Computed properties of MgSbAs (Cmc21)

This crystal was derived from MgP2 (Cmce; itself a constructed crystal) by replacing P by Sb, then replacing 50% of the Sb by As in an ordered pattern.

r2SCAN: meta-GGA DFT (VASP), gave the structure
PBEsol: plane-wave DFT (VASP), relaxed for itself
PET-OMAD-S: machine-learned potential, relaxed for itself

Computing times, on virtual CPUs of a shared Intel Xeon server
Method | k-points | One run
r2SCAN (VASP) | 6×6×3 | not given
r2SCAN (GPAW) | 6×6×3 | 34 min on 8 CPUs
PBEsol (VASP) | 6×6×3 | not given
revTPSS (VASP) | 6×6×3 | not given
sX-LDA (VASP) | 3×3×2 | not given
HSE06 (VASP) | 6×6×4 | not given
PET-OMAD-S | n/a | under 1 s on 1 CPU
One run is the wall time to compute the 18-atom cell from scratch, at fixed geometry with those k-points, plus any analysis of its bands, orbitals and charges, which differs between methods. HSE06 (VASP) takes its exact exchange from every second k-point along each axis.

The density of states is a broadened average over interpolated bands, and can be 20% or more from the value at the Fermi level itself.

Property | r2SCAN | PBEsol | PET-OMAD-S
Formation energy (eV/atom) | −0.271 | −0.191 | −0.216
Volume per atom (Å³) | 25.19 | 24.61 | 24.48
Bulk modulus (GPa) | n/a | n/a | 47
Density of states within 0.4 eV of E_F (states/eV per atom) | 0.13 | 0.19 | n/a

It has no band gap in r2SCAN, and the states at the Fermi level are mainly Sb p. It has none in HSE06 either.

At 0 K, PET-OMAD-S finds it unstable, with imaginary vibration in a supercell of 72 atoms (down to 32i cm⁻¹). Its r2SCAN energy of mixing from MgSb2 and MgAs2 in the Cmce structure is +16 meV/atom.

The crystal is orthorhombic (Cmc21). Its primitive cell in extended XYZ format, in Å:
18
Lattice="4.19 -4.4676 0 4.19 4.4676 0 0 0 12.1088" pbc="T T T"
Mg 4.19 -0.145 6.109
Mg 4.19 -4.323 0.054
Mg 4.19 1.943 10.449
Mg 4.19 -1.601 1.875
Mg 4.19 2.524 4.395
Mg 4.19 -2.867 7.93
Sb 4.19 2.048 1.418
Sb 4.19 2.419 7.473
Sb 2.265 -0.333 10.346
Sb 1.925 0.333 4.291
Sb 6.115 -0.333 10.346
Sb 6.455 0.333 4.291
As 4.19 -2.113 10.607
As 4.19 -2.354 4.553
As 6.17 0.314 1.67
As 6.4 -0.314 7.724
As 2.21 0.314 1.67
As 1.98 -0.314 7.724